Relaxed structures: R-3m Bi2Se3(0001) on Imma MgB7(001)

9 cells of Bi2Se3(0001) on 2 of MgB7(001), with [11-20] along [100]; the film is strained by −3.3% and −4.3% in the plane and +3.7% along its normal. The learned potential PET-MAD placed the film on the substrate, for up to three pairs of terminations. DFT then relaxed up to 6 Å on each side of the interface, with the rest of the substrate held and the rest of the film rigid, and the same atoms of each slab alone.

The interface (224 B, 54 Bi, 32 Mg and 81 Se atoms), relaxed in r2SCAN+rVV10:
391
Lattice="-11.909 0 0 -5.9545 -10.416 0 0 0 60.48" pbc="T T F"
Mg -13.64 -7.812 7.201
Mg -7.685 -7.812 7.201
B -14.888 -9.621 7.804
B -8.933 -9.621 7.804
B -14.891 -6.004 7.801
B -8.936 -6.004 7.801
B -14.052 -4.56 7.969
B -9.781 -4.576 7.971
B -8.098 -4.56 7.969
B -3.826 -4.576 7.971
B -8.096 -0.651 7.97
B -2.141 -0.651 7.97
B -9.777 -0.634 7.968
B -3.823 -0.634 7.968
Mg -11.844 -2.628 8.061
Mg -5.889 -2.628 8.061
B -11.89 -8.644 8.432
B -5.936 -8.644 8.432
B -11.891 -6.979 8.432
B -5.936 -6.979 8.432
B -16.405 -9.562 8.715
B -13.357 -9.596 8.735
B -10.451 -9.562 8.715
B -7.403 -9.596 8.735
B -10.453 -6.063 8.718
B -4.499 -6.063 8.718
B -13.36 -6.029 8.738
B -7.406 -6.029 8.738
B -8.942 -3.456 9.042
B -2.988 -3.456 9.042
B -8.939 -1.752 9.042
B -2.985 -1.752 9.042
B -14.892 -8.667 9.328
B -8.937 -8.667 9.328
B -14.892 -6.959 9.328
B -8.937 -6.959 9.328
B -13.377 -4.391 9.554
B -10.446 -4.408 9.554
B -7.423 -4.391 9.554
B -4.492 -4.408 9.554
B -10.446 -0.803 9.551
B -7.423 -0.818 9.554
B -4.492 -0.803 9.551
B -1.469 -0.818 9.554
B -11.911 -3.687 10.126
B -5.957 -3.687 10.126
B -11.911 -1.525 10.12
B -5.957 -1.525 10.12
B -15.817 -9.736 10.458
B -13.959 -9.739 10.462
B -9.862 -9.736 10.458
B -8.004 -9.739 10.462
B -13.96 -5.886 10.464
B -9.86 -5.891 10.459
B -8.005 -5.886 10.464
B -3.905 -5.891 10.459
Mg -11.856 -7.814 10.578
Mg -5.902 -7.814 10.578
B -8.933 -4.376 10.603
B -2.979 -4.376 10.603
B -8.932 -0.834 10.604
B -2.978 -0.834 10.604
Mg -10.41 -2.603 11.206
Mg -7.452 -2.603 11.214
Mg -4.455 -2.603 11.206
Mg -1.498 -2.603 11.214
B -11.908 -4.344 11.795
B -5.954 -4.344 11.795
B -11.909 -0.865 11.792
B -5.955 -0.865 11.792
B -16.924 -9.755 11.894
B -12.85 -9.754 11.892
B -10.97 -9.755 11.894
B -6.895 -9.754 11.892
B -12.849 -5.871 11.892
B -10.969 -5.87 11.894
B -6.895 -5.871 11.892
B -5.015 -5.87 11.894
Mg -14.886 -7.812 12.119
Mg -8.932 -7.812 12.119
B -8.932 -3.732 12.282
B -2.977 -3.732 12.282
B -8.932 -1.476 12.282
B -2.977 -1.476 12.282
B -13.38 -4.394 12.854
B -10.438 -4.394 12.854
B -7.426 -4.394 12.854
B -4.483 -4.394 12.854
B -10.438 -0.815 12.854
B -7.426 -0.815 12.854
B -4.483 -0.815 12.854
B -1.471 -0.815 12.854
B -11.909 -8.683 13.017
B -5.955 -8.683 13.017
B -11.909 -6.941 13.017
B -5.955 -6.941 13.017
B -11.909 -3.475 13.414
B -5.955 -3.475 13.414
B -11.909 -1.733 13.414
B -5.954 -1.733 13.414
B -16.392 -9.601 13.577
B -13.38 -9.601 13.577
B -10.438 -9.601 13.577
B -7.426 -9.601 13.577
B -13.38 -6.022 13.577
B -10.438 -6.022 13.577
B -7.426 -6.022 13.577
B -4.483 -6.022 13.577
B -14.886 -8.94 14.149
B -8.932 -8.94 14.149
B -14.886 -6.684 14.149
B -8.932 -6.684 14.149
Mg -8.932 -2.604 14.312
Mg -2.977 -2.604 14.312
B -12.836 -4.542 14.537
B -10.982 -4.542 14.537
B -6.881 -4.542 14.537
B -5.027 -4.542 14.537
B -10.982 -0.666 14.537
B -6.881 -0.666 14.537
B -5.027 -0.666 14.537
B -0.927 -0.666 14.537
B -11.909 -9.555 14.642
B -5.955 -9.555 14.642
B -11.909 -6.069 14.642
B -5.954 -6.069 14.642
Mg -13.398 -7.812 15.239
Mg -10.42 -7.812 15.239
Mg -7.443 -7.812 15.239
Mg -4.466 -7.812 15.239
B -14.886 -9.555 15.835
B -8.932 -9.555 15.835
B -14.886 -6.069 15.835
B -8.932 -6.069 15.835
B -13.959 -4.542 15.94
B -9.859 -4.542 15.94
B -8.005 -4.542 15.94
B -3.904 -4.542 15.94
B -9.859 -0.666 15.94
B -8.005 -0.666 15.94
B -3.904 -0.666 15.94
B -2.05 -0.666 15.94
Mg -11.909 -2.604 16.165
Mg -5.954 -2.604 16.165
B -11.909 -8.94 16.328
B -5.955 -8.94 16.328
B -11.909 -6.684 16.328
B -5.955 -6.684 16.328
B -16.357 -9.601 16.9
B -13.415 -9.601 16.9
B -10.403 -9.601 16.9
B -7.461 -9.601 16.9
B -13.415 -6.022 16.9
B -10.403 -6.022 16.9
B -7.461 -6.022 16.9
B -4.448 -6.022 16.9
B -8.932 -3.475 17.064
B -2.977 -3.475 17.064
B -8.932 -1.733 17.064
B -2.977 -1.733 17.064
B -14.886 -8.683 17.46
B -8.932 -8.683 17.46
B -14.886 -6.941 17.46
B -8.932 -6.941 17.46
B -13.415 -4.394 17.623
B -10.403 -4.394 17.623
B -7.461 -4.394 17.623
B -4.448 -4.394 17.623
B -10.403 -0.815 17.623
B -7.461 -0.815 17.623
B -4.448 -0.815 17.623
B -1.506 -0.815 17.623
B -11.909 -3.732 18.195
B -5.955 -3.732 18.195
B -11.909 -1.476 18.195
B -5.955 -1.476 18.195
Mg -11.682 -7.816 18.388
Mg -5.698 -7.818 18.386
B -15.821 -9.769 18.581
B -13.956 -9.774 18.561
B -9.865 -9.765 18.573
B -7.994 -9.774 18.57
B -13.955 -5.85 18.563
B -9.866 -5.858 18.573
B -3.912 -5.854 18.588
B -7.996 -5.847 18.573
B -8.94 -4.34 18.689
B -2.978 -4.337 18.691
B -8.934 -0.87 18.688
B -2.982 -0.865 18.688
Mg -13.392 -2.605 19.319
Mg -10.434 -2.607 19.317
Mg -7.433 -2.6 19.328
Mg -4.484 -2.597 19.334
B -12.845 -9.76 19.949
Mg -14.503 -7.808 19.909
Mg -8.692 -7.797 19.861
B -11.913 -4.36 19.906
B -5.959 -4.326 19.932
B -11.91 -0.878 19.911
B -5.958 -0.847 19.901
B -16.923 -9.76 19.996
B -6.889 -9.764 19.991
B -10.979 -9.748 19.959
B -12.846 -5.869 19.956
B -10.976 -5.879 19.968
B -6.901 -5.856 20.008
B -5.017 -5.864 20.018
B -8.957 -3.745 20.394
B -2.969 -3.739 20.402
B -8.922 -1.465 20.393
B -2.999 -1.448 20.393
B -11.925 -8.652 20.97
B -5.962 -8.655 21.023
B -11.925 -6.977 20.975
B -5.969 -6.976 21.03
B -13.385 -4.455 20.963
B -10.454 -4.462 20.971
B -7.494 -4.399 20.977
B -4.435 -4.396 20.984
B -10.393 -0.795 20.963
B -7.423 -0.762 20.956
B -1.522 -0.783 20.968
B -4.503 -0.749 20.964
B -5.965 -3.45 21.532
B -11.915 -1.732 21.512
B -13.421 -9.489 21.623
B -10.434 -9.474 21.639
B -13.429 -6.143 21.641
B -11.922 -3.55 21.559
B -5.965 -1.663 21.561
B -16.353 -9.517 21.692
B -7.473 -9.491 21.684
B -10.429 -6.153 21.658
B -7.492 -6.117 21.69
B -4.455 -6.109 21.716
B -8.94 -8.64 21.906
B -14.885 -8.646 21.952
B -14.894 -6.991 21.98
B -8.953 -6.986 21.963
Mg -9.095 -2.625 22.43
Mg -2.725 -2.52 22.421
B -6.813 -4.671 22.528
B -5.144 -4.663 22.527
B -11.096 -0.52 22.517
B -0.834 -0.497 22.533
B -5.961 -9.414 22.616
B -11.946 -9.307 22.602
B -11.938 -6.332 22.605
B -5.985 -6.124 22.584
B -12.809 -4.776 22.608
B -11.055 -4.783 22.615
B -6.851 -0.456 22.611
B -5.106 -0.444 22.612
Mg -16.273 -7.924 23.651
Mg -9.438 -8.161 24.037
Se -12.008 -7.821 24.072
Se -8.249 -0.774 24.056
Se -3.715 -0.691 24.089
Se -13.943 -4.299 24.229
Se -9.948 -4.355 24.27
Se -5.975 -4.96 24.436
Se -11.918 -0.589 24.482
Bi -11.946 -3.201 25.811
Se -15.72 -7.885 26.184
Se -8 -7.86 26.154
Bi -7.968 -2.208 26.363
Bi -3.918 -2.139 26.416
Bi -5.989 -0.143 27.393
Bi -10.2 -0.241 27.508
Bi -1.68 -0.176 27.541
Bi -5.822 -6.649 27.628
Bi -9.801 -6.586 27.892
Bi -13.796 -6.53 27.896
Se -3.857 -5.141 29.171
Se -7.945 -5.17 29.283
Se -9.876 -8.752 29.509
Se -13.874 -8.722 29.504
Se -5.909 -8.684 29.511
Se -11.879 -5.185 29.596
Se -5.922 -1.797 29.557
Se -9.897 -1.838 29.687
Se -1.949 -1.835 29.688
Bi -15.842 -7.549 31.521
Bi -11.872 -7.549 31.521
Bi -7.903 -7.549 31.521
Bi -13.857 -4.077 31.521
Bi -9.888 -4.077 31.521
Bi -5.918 -4.077 31.521
Bi -11.872 -0.605 31.521
Bi -7.903 -0.605 31.521
Bi -3.933 -0.605 31.521
Se -15.843 -9.86 33.16
Se -11.874 -9.86 33.16
Se -7.904 -9.86 33.16
Se -13.858 -6.388 33.16
Se -9.889 -6.388 33.16
Se -5.919 -6.388 33.16
Se -11.874 -2.916 33.16
Se -7.904 -2.916 33.16
Se -3.934 -2.916 33.16
Se -13.854 -8.716 35.975
Se -9.884 -8.716 35.975
Se -5.914 -8.716 35.975
Se -11.869 -5.244 35.975
Se -7.899 -5.244 35.975
Se -3.929 -5.244 35.975
Se -9.884 -1.772 35.975
Se -5.914 -1.772 35.975
Se -1.945 -1.772 35.975
Bi -15.837 -7.555 37.611
Bi -11.867 -7.555 37.611
Bi -7.897 -7.555 37.611
Bi -13.852 -4.083 37.611
Bi -9.882 -4.083 37.611
Bi -5.912 -4.083 37.611
Bi -11.867 -0.611 37.611
Bi -7.897 -0.611 37.611
Bi -3.928 -0.611 37.611
Se -15.84 -9.868 39.614
Se -11.871 -9.868 39.614
Se -7.901 -9.868 39.614
Se -13.855 -6.396 39.614
Se -9.886 -6.396 39.614
Se -5.916 -6.396 39.614
Se -11.871 -2.924 39.614
Se -7.901 -2.924 39.614
Se -3.931 -2.924 39.614
Bi -13.857 -8.707 41.62
Bi -9.887 -8.707 41.62
Bi -5.918 -8.707 41.62
Bi -11.872 -5.235 41.62
Bi -7.903 -5.235 41.62
Bi -3.933 -5.235 41.62
Bi -9.887 -1.762 41.62
Bi -5.918 -1.762 41.62
Bi -1.948 -1.762 41.62
Se -15.843 -7.545 43.258
Se -11.874 -7.545 43.258
Se -7.904 -7.545 43.258
Se -13.858 -4.073 43.258
Se -9.889 -4.073 43.258
Se -5.919 -4.073 43.258
Se -11.874 -0.601 43.258
Se -7.904 -0.601 43.258
Se -3.934 -0.601 43.258
Se -15.838 -9.873 46.074
Se -11.869 -9.873 46.074
Se -7.899 -9.873 46.074
Se -13.854 -6.401 46.074
Se -9.884 -6.401 46.074
Se -5.914 -6.401 46.074
Se -11.869 -2.929 46.074
Se -7.899 -2.929 46.074
Se -3.929 -2.929 46.074
Bi -13.852 -8.712 47.709
Bi -9.882 -8.712 47.709
Bi -5.912 -8.712 47.709
Bi -11.867 -5.24 47.709
Bi -7.897 -5.24 47.709
Bi -3.928 -5.24 47.709
Bi -9.882 -1.768 47.709
Bi -5.912 -1.768 47.709
Bi -1.943 -1.768 47.709
Se -15.836 -7.543 49.694
Se -11.866 -7.543 49.694
Se -7.897 -7.543 49.694
Se -13.851 -4.071 49.694
Se -9.882 -4.071 49.694
Se -5.912 -4.071 49.694
Se -11.866 -0.599 49.694
Se -7.897 -0.599 49.694
Se -3.927 -0.599 49.694
Bi -15.839 -9.843 51.693
Bi -11.87 -9.843 51.693
Bi -7.9 -9.843 51.693
Bi -13.854 -6.371 51.693
Bi -9.885 -6.371 51.693
Bi -5.915 -6.371 51.693
Bi -11.87 -2.899 51.693
Bi -7.9 -2.899 51.693
Bi -3.93 -2.899 51.693
Se -13.855 -8.68 53.316
Se -9.885 -8.68 53.316
Se -5.915 -8.68 53.316
Se -11.87 -5.208 53.316
Se -7.9 -5.208 53.316
Se -3.93 -5.208 53.316
Se -9.885 -1.736 53.316
Se -5.915 -1.736 53.316
Se -1.946 -1.736 53.316

The strained slab of R-3m Bi2Se3(0001) alone (54 Bi and 81 Se atoms), relaxed in r2SCAN+rVV10:
135
Lattice="-11.909 0 0 -5.9545 -10.416 0 0 0 40.96" pbc="T T F"
Se -15.845 -7.622 6.779
Se -11.877 -7.625 6.779
Se -7.906 -7.622 6.779
Se -13.861 -4.154 6.781
Se -9.891 -4.151 6.778
Se -5.921 -4.151 6.779
Se -11.875 -0.681 6.779
Se -7.904 -0.679 6.779
Se -3.935 -0.68 6.779
Bi -15.844 -9.932 8.399
Bi -11.875 -9.934 8.403
Bi -7.906 -9.932 8.399
Bi -13.862 -6.463 8.402
Bi -9.892 -6.458 8.399
Bi -5.922 -6.46 8.401
Bi -11.875 -2.989 8.401
Bi -7.905 -2.988 8.399
Bi -3.936 -2.99 8.4
Se -13.862 -8.769 10.401
Se -9.896 -8.766 10.398
Se -5.923 -8.766 10.4
Se -11.88 -5.295 10.399
Se -7.91 -5.293 10.399
Se -3.941 -5.295 10.399
Se -9.893 -1.822 10.398
Se -5.924 -1.823 10.399
Se -1.954 -1.822 10.399
Bi -15.851 -7.598 12.387
Bi -11.882 -7.598 12.387
Bi -7.912 -7.598 12.387
Bi -13.866 -4.126 12.387
Bi -9.897 -4.126 12.387
Bi -5.927 -4.126 12.387
Bi -11.882 -0.654 12.387
Bi -7.912 -0.654 12.387
Bi -3.942 -0.654 12.387
Se -15.853 -9.909 14.025
Se -11.883 -9.909 14.025
Se -7.913 -9.909 14.025
Se -13.868 -6.437 14.025
Se -9.898 -6.437 14.025
Se -5.928 -6.437 14.025
Se -11.883 -2.965 14.025
Se -7.913 -2.965 14.025
Se -3.944 -2.965 14.025
Se -13.863 -8.764 16.841
Se -9.893 -8.764 16.841
Se -5.923 -8.764 16.841
Se -11.878 -5.292 16.841
Se -7.908 -5.292 16.841
Se -3.939 -5.292 16.841
Se -9.893 -1.82 16.841
Se -5.924 -1.82 16.841
Se -1.954 -1.82 16.841
Bi -15.846 -7.604 18.477
Bi -11.876 -7.604 18.477
Bi -7.907 -7.604 18.477
Bi -13.861 -4.132 18.477
Bi -9.891 -4.132 18.477
Bi -5.922 -4.132 18.477
Bi -11.876 -0.66 18.477
Bi -7.907 -0.66 18.477
Bi -3.937 -0.66 18.477
Se -15.849 -9.916 20.48
Se -11.88 -9.916 20.48
Se -7.91 -9.916 20.48
Se -13.865 -6.444 20.48
Se -9.895 -6.444 20.48
Se -5.925 -6.444 20.48
Se -11.88 -2.972 20.48
Se -7.91 -2.972 20.48
Se -3.941 -2.972 20.48
Bi -13.866 -8.755 22.485
Bi -9.897 -8.755 22.485
Bi -5.927 -8.755 22.485
Bi -11.882 -5.283 22.485
Bi -7.912 -5.283 22.485
Bi -3.942 -5.283 22.485
Bi -9.897 -1.811 22.485
Bi -5.927 -1.811 22.485
Bi -1.958 -1.811 22.485
Se -15.853 -7.594 24.124
Se -11.883 -7.594 24.124
Se -7.913 -7.594 24.124
Se -13.868 -4.122 24.124
Se -9.898 -4.122 24.124
Se -5.928 -4.122 24.124
Se -11.883 -0.65 24.124
Se -7.913 -0.65 24.124
Se -3.944 -0.65 24.124
Se -15.848 -9.922 26.939
Se -11.878 -9.922 26.939
Se -7.908 -9.922 26.939
Se -13.863 -6.45 26.939
Se -9.893 -6.45 26.939
Se -5.923 -6.45 26.939
Se -11.878 -2.978 26.939
Se -7.908 -2.978 26.939
Se -3.939 -2.978 26.939
Bi -13.861 -8.761 28.575
Bi -9.891 -8.761 28.575
Bi -5.922 -8.761 28.575
Bi -11.876 -5.289 28.575
Bi -7.907 -5.289 28.575
Bi -3.937 -5.289 28.575
Bi -9.891 -1.817 28.575
Bi -5.922 -1.817 28.575
Bi -1.952 -1.817 28.575
Se -15.845 -7.591 30.559
Se -11.876 -7.591 30.559
Se -7.906 -7.591 30.559
Se -13.861 -4.119 30.559
Se -9.891 -4.119 30.559
Se -5.921 -4.119 30.559
Se -11.876 -0.647 30.559
Se -7.906 -0.647 30.559
Se -3.936 -0.647 30.559
Bi -15.849 -9.892 32.559
Bi -11.879 -9.892 32.559
Bi -7.909 -9.892 32.559
Bi -13.864 -6.42 32.559
Bi -9.894 -6.42 32.559
Bi -5.924 -6.42 32.559
Bi -11.879 -2.948 32.559
Bi -7.909 -2.948 32.559
Bi -3.939 -2.948 32.559
Se -13.864 -8.729 34.182
Se -9.894 -8.729 34.182
Se -5.925 -8.729 34.182
Se -11.879 -5.257 34.182
Se -7.91 -5.257 34.182
Se -3.94 -5.257 34.182
Se -9.894 -1.785 34.182
Se -5.925 -1.785 34.182
Se -1.955 -1.785 34.182
